Relaxed structures from a DFT study of the reaction Si3H8(g) + H* → SiH3* + Si2H6(g) (exchange with a surface group; the molecule's Si atom gives one of its own H atoms to the leaving group, and takes the surface's) at a surface Si atom on H-covered Si(001)-2×1, strained by −1.5% in its plane

They can include metastable forms and reference structures, such as a clean host or a free molecule. Learned potentials proposed many of the starting structures, and made any amorphous part.

A slab (H56Si115), relaxed in r2SCAN+rVV10 with the first 64 atoms held:
171
Lattice="15.1441 0 0 0 15.1441 0 0 0 27.5" pbc="T T F"
H 1.893 0.771 6
H 5.679 0.771 6
H 9.465 0.771 6
H 13.251 0.771 6
H 1.893 3.015 6
H 5.679 3.015 6
H 9.465 3.015 6
H 13.251 3.015 6
H 1.893 4.557 6
H 5.679 4.557 6
H 9.465 4.557 6
H 13.251 4.557 6
H 1.893 6.801 6
H 5.679 6.801 6
H 9.465 6.801 6
H 13.251 6.801 6
H 1.893 8.343 6
H 5.679 8.343 6
H 9.465 8.343 6
H 13.251 8.343 6
H 1.893 10.587 6
H 5.679 10.587 6
H 9.465 10.587 6
H 13.251 10.587 6
H 1.893 12.129 6
H 5.679 12.129 6
H 9.465 12.129 6
H 13.251 12.129 6
H 1.893 14.373 6
H 5.679 14.373 6
H 9.465 14.373 6
H 13.251 14.373 6
Si 1.893 1.893 6.98
Si 5.679 1.893 6.98
Si 9.465 1.893 6.98
Si 13.251 1.893 6.98
Si 1.893 5.679 6.98
Si 5.679 5.679 6.98
Si 9.465 5.679 6.98
Si 13.251 5.679 6.98
Si 1.893 9.465 6.98
Si 5.679 9.465 6.98
Si 9.465 9.465 6.98
Si 13.251 9.465 6.98
Si 1.893 13.251 6.98
Si 5.679 13.251 6.98
Si 9.465 13.251 6.98
Si 13.251 13.251 6.98
Si 0 1.893 8.354
Si 3.786 1.893 8.354
Si 7.572 1.893 8.354
Si 11.358 1.893 8.354
Si 0 5.679 8.354
Si 3.786 5.679 8.354
Si 7.572 5.679 8.354
Si 11.358 5.679 8.354
Si 0 9.465 8.354
Si 3.786 9.465 8.354
Si 7.572 9.465 8.354
Si 11.358 9.465 8.354
Si 0 13.251 8.354
Si 3.786 13.251 8.354
Si 7.572 13.251 8.354
Si 11.358 13.251 8.354
Si 3.82 0 9.727
Si 7.538 0 9.727
Si 11.39 -0.001 9.723
Si 15.114 -0.001 9.724
Si 3.819 3.786 9.728
Si 7.538 3.786 9.728
Si 11.388 3.786 9.726
Si 15.114 3.786 9.726
Si 3.82 7.572 9.727
Si 7.538 7.572 9.727
Si 11.389 7.572 9.724
Si 15.114 7.573 9.724
Si 3.819 11.358 9.726
Si 7.539 11.358 9.726
Si 11.39 11.358 9.725
Si 15.112 11.358 9.725
Si 1.894 0 11.02
Si 1.894 3.787 11.023
Si 9.464 3.786 11.023
Si 1.894 7.572 11.02
Si 9.464 7.572 11.019
Si 1.893 11.359 11.019
Si 9.466 11.359 11.019
Si 9.465 15.142 11.017
Si 5.678 0.003 11.183
Si 5.678 3.786 11.183
Si 13.251 3.786 11.173
Si 5.678 7.568 11.183
Si 13.251 7.577 11.17
Si 5.678 11.359 11.179
Si 13.251 11.358 11.175
Si 13.251 15.139 11.169
Si 1.895 1.892 12.357
Si 9.466 1.889 12.352
Si 1.895 5.681 12.357
Si 9.463 5.681 12.358
Si 1.893 9.466 12.354
Si 9.467 9.466 12.352
Si 1.893 13.251 12.354
Si 9.465 13.251 12.354
Si 5.677 1.896 12.601
Si 13.252 1.886 12.576
Si 5.677 5.675 12.603
Si 13.25 5.686 12.577
Si 5.677 9.465 12.592
Si 13.251 9.466 12.587
Si 5.678 13.252 12.594
Si 13.251 13.25 12.587
Si 0.091 1.886 13.844
Si 11.267 1.885 13.842
Si 0.091 5.686 13.843
Si 11.266 5.687 13.845
Si 0.098 9.467 13.85
Si 7.673 9.467 13.848
Si 3.683 1.893 13.867
Si 7.676 1.888 13.856
Si 3.682 5.681 13.867
Si 7.673 5.68 13.866
Si 3.684 9.465 13.855
Si 11.26 9.465 13.852
Si 11.26 13.25 13.851
Si 0.098 13.25 13.85
Si 3.684 13.252 13.856
Si 7.673 13.251 13.855
Si 0.685 -0.001 15.094
Si 10.672 -0.001 15.094
Si 0.658 3.787 15.079
Si 3.05 3.787 15.088
Si 8.311 3.78 15.074
Si 10.702 3.785 15.078
Si 0.684 7.574 15.093
Si 3.086 7.576 15.103
Si 8.27 7.579 15.095
Si 10.671 7.573 15.097
Si 0.689 11.358 15.094
Si 3.091 11.358 15.097
Si 8.266 11.356 15.095
Si 10.668 11.358 15.095
Si 3.087 15.141 15.102
Si 8.271 15.141 15.1
H 11.234 0.002 16.476
H 5.67 2.147 16.492
H 0.114 3.787 16.469
H 3.539 3.792 16.498
H 7.815 3.763 16.48
H 11.247 3.784 16.468
H 5.722 5.547 16.473
H 0.119 7.574 16.475
H 3.635 7.587 16.49
H 7.708 7.606 16.477
H 11.228 7.572 16.482
H 0.13 11.357 16.478
H 3.647 11.358 16.482
H 7.709 11.352 16.48
H 11.226 11.358 16.479
H 0.119 15.142 16.475
H 3.639 15.134 16.489
H 7.718 15.137 16.486
Si 5.739 2.687 17.877
Si 5.77 5.037 17.873
H 8.901 5.569 18.178
H 6.97 2.151 18.517
H 4.562 2.187 18.633
H 4.556 5.545 18.572
Si 7.672 5.859 18.963
H 7.586 7.326 19.18
H 7.797 5.194 20.287

A slab (H56Si115), relaxed in r2SCAN+rVV10 with the first 64 atoms held:
171
Lattice="15.1441 0 0 0 15.1441 0 0 0 27.5" pbc="T T F"
H 1.893 0.771 6
H 5.679 0.771 6
H 9.465 0.771 6
H 13.251 0.771 6
H 1.893 3.015 6
H 5.679 3.015 6
H 9.465 3.015 6
H 13.251 3.015 6
H 1.893 4.557 6
H 5.679 4.557 6
H 9.465 4.557 6
H 13.251 4.557 6
H 1.893 6.801 6
H 5.679 6.801 6
H 9.465 6.801 6
H 13.251 6.801 6
H 1.893 8.343 6
H 5.679 8.343 6
H 9.465 8.343 6
H 13.251 8.343 6
H 1.893 10.587 6
H 5.679 10.587 6
H 9.465 10.587 6
H 13.251 10.587 6
H 1.893 12.129 6
H 5.679 12.129 6
H 9.465 12.129 6
H 13.251 12.129 6
H 1.893 14.373 6
H 5.679 14.373 6
H 9.465 14.373 6
H 13.251 14.373 6
Si 1.893 1.893 6.98
Si 5.679 1.893 6.98
Si 9.465 1.893 6.98
Si 13.251 1.893 6.98
Si 1.893 5.679 6.98
Si 5.679 5.679 6.98
Si 9.465 5.679 6.98
Si 13.251 5.679 6.98
Si 1.893 9.465 6.98
Si 5.679 9.465 6.98
Si 9.465 9.465 6.98
Si 13.251 9.465 6.98
Si 1.893 13.251 6.98
Si 5.679 13.251 6.98
Si 9.465 13.251 6.98
Si 13.251 13.251 6.98
Si 0 1.893 8.354
Si 3.786 1.893 8.354
Si 7.572 1.893 8.354
Si 11.358 1.893 8.354
Si 0 5.679 8.354
Si 3.786 5.679 8.354
Si 7.572 5.679 8.354
Si 11.358 5.679 8.354
Si 0 9.465 8.354
Si 3.786 9.465 8.354
Si 7.572 9.465 8.354
Si 11.358 9.465 8.354
Si 0 13.251 8.354
Si 3.786 13.251 8.354
Si 7.572 13.251 8.354
Si 11.358 13.251 8.354
Si 3.818 0 9.726
Si 7.54 0 9.726
Si 11.392 0 9.725
Si 15.112 0 9.726
Si 3.817 3.785 9.725
Si 7.539 3.786 9.725
Si 11.393 3.785 9.724
Si 15.112 3.786 9.726
Si 3.818 7.572 9.726
Si 7.539 7.573 9.726
Si 11.39 7.573 9.726
Si 15.112 7.572 9.727
Si 3.817 11.358 9.726
Si 7.539 11.358 9.726
Si 11.391 11.358 9.725
Si 15.112 11.358 9.727
Si 1.893 0 11.02
Si 9.467 0.002 11.018
Si 1.893 3.786 11.02
Si 9.467 3.783 11.016
Si 1.893 7.573 11.022
Si 9.464 7.574 11.022
Si 1.893 11.356 11.022
Si 9.465 11.358 11.019
Si 5.678 0 11.177
Si 13.252 0.001 11.177
Si 5.677 3.784 11.175
Si 13.251 3.786 11.178
Si 5.678 7.574 11.178
Si 13.251 7.572 11.178
Si 5.677 11.358 11.178
Si 13.251 11.358 11.178
Si 9.47 5.675 12.348
Si 1.893 1.893 12.355
Si 9.466 1.893 12.355
Si 1.892 5.678 12.355
Si 1.895 9.465 12.36
Si 9.463 9.468 12.358
Si 1.894 13.251 12.355
Si 9.468 13.253 12.35
Si 5.679 1.893 12.59
Si 13.251 1.893 12.591
Si 5.674 5.677 12.585
Si 13.251 5.678 12.591
Si 5.675 9.467 12.594
Si 13.25 9.464 12.591
Si 5.677 13.251 12.589
Si 13.252 13.252 12.589
Si 7.671 5.668 13.836
Si 7.673 13.255 13.845
Si 0.1 1.893 13.854
Si 3.687 1.893 13.854
Si 7.672 1.894 13.853
Si 11.258 1.895 13.855
Si 0.099 5.678 13.853
Si 3.686 5.678 13.854
Si 11.258 5.678 13.855
Si 0.098 9.464 13.855
Si 3.687 9.465 13.865
Si 7.666 9.473 13.857
Si 11.258 9.465 13.856
Si 0.099 13.252 13.853
Si 3.686 13.25 13.856
Si 11.26 13.253 13.852
Si 0.692 0 15.096
Si 3.094 0 15.096
Si 8.264 0 15.093
Si 10.666 0 15.095
Si 0.692 3.786 15.096
Si 3.094 3.785 15.096
Si 8.262 3.787 15.096
Si 10.664 3.787 15.099
Si 0.689 7.57 15.096
Si 3.091 7.568 15.101
Si 8.265 7.563 15.063
Si 10.665 7.57 15.098
Si 0.688 11.358 15.096
Si 3.09 11.36 15.101
Si 8.271 11.369 15.091
Si 10.671 11.361 15.097
H 7.67 7.533 16.431
H 0.134 -0.001 16.48
H 3.651 0.001 16.481
H 11.222 -0.001 16.48
H 0.134 3.785 16.48
H 3.652 3.786 16.481
H 7.697 3.789 16.478
H 11.222 3.787 16.484
H 0.131 7.569 16.48
H 3.64 7.557 16.488
H 11.213 7.571 16.485
H 0.129 11.36 16.48
H 3.637 11.369 16.489
H 7.719 11.406 16.477
H 11.226 11.365 16.482
H 7.705 15.139 16.477
H 5.774 9.376 16.788
H 9.212 9.405 17.816
H 9.328 6.014 18.035
Si 6.066 9.662 18.218
H 5.918 11.122 18.448
H 6.978 5.985 18.554
Si 8.209 8.915 18.803
Si 8.288 6.57 18.94
H 5.057 8.951 19.048
H 8.565 9.5 20.126
H 8.596 6.143 20.329

A slab (H56Si115), relaxed in r2SCAN+rVV10 with the first 64 atoms held:
171
Lattice="15.1441 0 0 0 15.1441 0 0 0 27.5" pbc="T T F"
H 1.893 0.771 6
H 5.679 0.771 6
H 9.465 0.771 6
H 13.251 0.771 6
H 1.893 3.015 6
H 5.679 3.015 6
H 9.465 3.015 6
H 13.251 3.015 6
H 1.893 4.557 6
H 5.679 4.557 6
H 9.465 4.557 6
H 13.251 4.557 6
H 1.893 6.801 6
H 5.679 6.801 6
H 9.465 6.801 6
H 13.251 6.801 6
H 1.893 8.343 6
H 5.679 8.343 6
H 9.465 8.343 6
H 13.251 8.343 6
H 1.893 10.587 6
H 5.679 10.587 6
H 9.465 10.587 6
H 13.251 10.587 6
H 1.893 12.129 6
H 5.679 12.129 6
H 9.465 12.129 6
H 13.251 12.129 6
H 1.893 14.373 6
H 5.679 14.373 6
H 9.465 14.373 6
H 13.251 14.373 6
Si 1.893 1.893 6.98
Si 5.679 1.893 6.98
Si 9.465 1.893 6.98
Si 13.251 1.893 6.98
Si 1.893 5.679 6.98
Si 5.679 5.679 6.98
Si 9.465 5.679 6.98
Si 13.251 5.679 6.98
Si 1.893 9.465 6.98
Si 5.679 9.465 6.98
Si 9.465 9.465 6.98
Si 13.251 9.465 6.98
Si 1.893 13.251 6.98
Si 5.679 13.251 6.98
Si 9.465 13.251 6.98
Si 13.251 13.251 6.98
Si 0 1.893 8.354
Si 3.786 1.893 8.354
Si 7.572 1.893 8.354
Si 11.358 1.893 8.354
Si 0 5.679 8.354
Si 3.786 5.679 8.354
Si 7.572 5.679 8.354
Si 11.358 5.679 8.354
Si 0 9.465 8.354
Si 3.786 9.465 8.354
Si 7.572 9.465 8.354
Si 11.358 9.465 8.354
Si 0 13.251 8.354
Si 3.786 13.251 8.354
Si 7.572 13.251 8.354
Si 11.358 13.251 8.354
Si 3.82 0 9.727
Si 7.538 0 9.727
Si 11.39 -0.001 9.723
Si 15.114 -0.001 9.724
Si 3.819 3.786 9.728
Si 7.538 3.786 9.728
Si 11.389 3.786 9.725
Si 15.114 3.786 9.726
Si 3.82 7.571 9.727
Si 7.537 7.572 9.727
Si 11.389 7.573 9.724
Si 15.114 7.573 9.724
Si 3.819 11.358 9.726
Si 7.539 11.358 9.726
Si 11.391 11.358 9.725
Si 15.112 11.358 9.726
Si 1.894 0 11.02
Si 1.894 3.787 11.023
Si 9.464 3.787 11.022
Si 1.894 7.572 11.02
Si 9.464 7.572 11.019
Si 1.893 11.358 11.02
Si 9.466 11.359 11.019
Si 9.465 15.141 11.017
Si 5.678 0.003 11.183
Si 5.678 3.787 11.183
Si 13.251 3.786 11.173
Si 5.678 7.568 11.184
Si 13.251 7.577 11.169
Si 5.678 11.359 11.179
Si 13.251 11.358 11.176
Si 13.251 15.138 11.169
Si 1.896 1.892 12.357
Si 9.467 1.889 12.351
Si 1.895 5.681 12.357
Si 9.463 5.681 12.358
Si 1.893 9.465 12.355
Si 9.467 9.466 12.352
Si 1.893 13.251 12.355
Si 9.465 13.251 12.355
Si 5.676 1.896 12.601
Si 13.252 1.886 12.575
Si 5.677 5.675 12.604
Si 13.25 5.687 12.576
Si 5.677 9.465 12.591
Si 13.251 9.466 12.588
Si 5.678 13.252 12.594
Si 13.251 13.25 12.588
Si 0.091 1.886 13.842
Si 11.267 1.885 13.841
Si 0.091 5.687 13.842
Si 11.267 5.687 13.845
Si 7.673 9.467 13.848
Si 3.683 1.894 13.868
Si 7.676 1.887 13.853
Si 3.682 5.68 13.868
Si 7.673 5.68 13.867
Si 0.098 9.466 13.852
Si 3.685 9.464 13.856
Si 11.26 9.466 13.852
Si 0.098 13.25 13.851
Si 3.685 13.252 13.856
Si 7.673 13.251 13.855
Si 11.26 13.25 13.853
Si 0.686 0 15.094
Si 10.671 0 15.094
Si 0.654 3.786 15.078
Si 3.048 3.788 15.091
Si 8.312 3.778 15.071
Si 10.703 3.785 15.078
Si 0.685 7.573 15.094
Si 3.086 7.576 15.104
Si 8.271 7.58 15.095
Si 10.671 7.574 15.097
Si 0.69 11.358 15.095
Si 3.092 11.358 15.097
Si 8.266 11.356 15.095
Si 10.667 11.357 15.095
Si 3.087 15.142 15.103
Si 8.27 15.142 15.099
H 0.122 0.001 16.476
H 11.229 0.006 16.479
H 5.68 2.155 16.466
H 0.096 3.785 16.462
H 3.538 3.795 16.501
H 7.817 3.757 16.477
H 11.247 3.783 16.467
H 5.717 5.549 16.495
H 0.122 7.57 16.477
H 3.636 7.584 16.491
H 7.711 7.608 16.478
H 11.228 7.573 16.482
H 0.131 11.358 16.479
H 3.648 11.358 16.482
H 7.708 11.351 16.48
H 11.225 11.356 16.48
H 3.638 15.135 16.49
H 7.716 15.14 16.485
Si 5.752 2.671 17.859
Si 5.798 5.022 17.888
H 8.937 5.56 18.113
H 6.979 2.115 18.49
H 4.571 2.163 18.606
H 4.607 5.532 18.625
Si 7.729 5.828 18.938
H 7.641 7.29 19.184
H 7.893 5.139 20.246

A slab (H50Si113), relaxed in r2SCAN+rVV10 with the first 64 atoms held:
163
Lattice="15.1441 0 0 0 15.1441 0 0 0 27.5" pbc="T T F"
H 1.893 0.771 6
H 5.679 0.771 6
H 9.465 0.771 6
H 13.251 0.771 6
H 1.893 3.015 6
H 5.679 3.015 6
H 9.465 3.015 6
H 13.251 3.015 6
H 1.893 4.557 6
H 5.679 4.557 6
H 9.465 4.557 6
H 13.251 4.557 6
H 1.893 6.801 6
H 5.679 6.801 6
H 9.465 6.801 6
H 13.251 6.801 6
H 1.893 8.343 6
H 5.679 8.343 6
H 9.465 8.343 6
H 13.251 8.343 6
H 1.893 10.587 6
H 5.679 10.587 6
H 9.465 10.587 6
H 13.251 10.587 6
H 1.893 12.129 6
H 5.679 12.129 6
H 9.465 12.129 6
H 13.251 12.129 6
H 1.893 14.373 6
H 5.679 14.373 6
H 9.465 14.373 6
H 13.251 14.373 6
Si 1.893 1.893 6.98
Si 5.679 1.893 6.98
Si 9.465 1.893 6.98
Si 13.251 1.893 6.98
Si 1.893 5.679 6.98
Si 5.679 5.679 6.98
Si 9.465 5.679 6.98
Si 13.251 5.679 6.98
Si 1.893 9.465 6.98
Si 5.679 9.465 6.98
Si 9.465 9.465 6.98
Si 13.251 9.465 6.98
Si 1.893 13.251 6.98
Si 5.679 13.251 6.98
Si 9.465 13.251 6.98
Si 13.251 13.251 6.98
Si 0 1.893 8.354
Si 3.786 1.893 8.354
Si 7.572 1.893 8.354
Si 11.358 1.893 8.354
Si 0 5.679 8.354
Si 3.786 5.679 8.354
Si 7.572 5.679 8.354
Si 11.358 5.679 8.354
Si 0 9.465 8.354
Si 3.786 9.465 8.354
Si 7.572 9.465 8.354
Si 11.358 9.465 8.354
Si 0 13.251 8.354
Si 3.786 13.251 8.354
Si 7.572 13.251 8.354
Si 11.358 13.251 8.354
Si 3.818 0 9.726
Si 7.54 0 9.726
Si 11.391 0 9.726
Si 15.111 0 9.726
Si 3.819 3.786 9.726
Si 7.539 3.786 9.726
Si 11.39 3.786 9.725
Si 15.112 3.786 9.725
Si 3.818 7.572 9.726
Si 7.539 7.572 9.726
Si 11.39 7.572 9.726
Si 15.112 7.572 9.726
Si 3.819 11.358 9.726
Si 7.539 11.358 9.726
Si 11.392 11.359 9.724
Si 15.113 11.358 9.726
Si 1.893 0 11.02
Si 9.466 0 11.02
Si 1.893 3.786 11.02
Si 9.465 3.786 11.018
Si 1.893 7.572 11.02
Si 9.465 7.572 11.02
Si 1.894 11.358 11.02
Si 9.466 11.361 11.017
Si 5.679 0 11.177
Si 13.251 0 11.178
Si 5.679 3.787 11.179
Si 13.251 3.785 11.176
Si 5.679 7.572 11.179
Si 13.25 7.572 11.177
Si 5.679 11.357 11.179
Si 13.252 11.36 11.176
Si 9.467 9.468 12.35
Si 1.893 1.893 12.355
Si 9.465 1.894 12.353
Si 1.892 5.679 12.355
Si 9.463 5.678 12.354
Si 1.894 9.465 12.356
Si 1.893 13.251 12.355
Si 9.465 13.251 12.354
Si 5.678 1.893 12.59
Si 13.25 1.893 12.59
Si 5.678 5.681 12.594
Si 13.25 5.677 12.587
Si 5.679 9.463 12.594
Si 13.251 9.467 12.587
Si 5.678 13.251 12.59
Si 13.25 13.251 12.59
Si 7.677 9.464 13.849
Si 11.258 9.469 13.85
Si 0.099 1.893 13.853
Si 3.686 1.893 13.854
Si 7.671 1.893 13.851
Si 11.258 1.894 13.853
Si 0.096 5.677 13.851
Si 3.684 5.679 13.856
Si 7.672 5.681 13.857
Si 11.258 5.675 13.85
Si 0.097 9.466 13.85
Si 3.686 9.463 13.858
Si 0.099 13.251 13.853
Si 3.686 13.251 13.854
Si 7.671 13.252 13.852
Si 11.258 13.251 13.854
Si 0.692 0 15.095
Si 3.093 0 15.095
Si 8.263 0.001 15.095
Si 10.665 0.001 15.095
Si 0.69 3.786 15.095
Si 3.092 3.786 15.096
Si 8.262 3.785 15.096
Si 10.664 3.786 15.096
Si 0.682 7.572 15.091
Si 3.082 7.571 15.096
Si 8.265 7.575 15.105
Si 10.667 7.572 15.085
Si 0.691 11.357 15.095
Si 3.093 11.358 15.097
Si 8.261 11.358 15.094
Si 10.663 11.358 15.096
H 0.134 0 16.479
H 3.65 0.001 16.48
H 7.706 0.001 16.479
H 11.222 0.001 16.48
H 0.131 3.786 16.48
H 3.648 3.786 16.482
H 7.704 3.776 16.481
H 11.222 3.787 16.481
H 0.124 7.571 16.476
H 3.619 7.569 16.488
H 11.221 7.574 16.472
H 0.133 11.356 16.479
H 3.649 11.36 16.482
H 7.7 11.362 16.477
H 11.222 11.356 16.481
Si 7.473 7.64 17.301
H 5.999 7.822 17.324
H 7.813 6.382 18.015
H 8.106 8.778 18.017
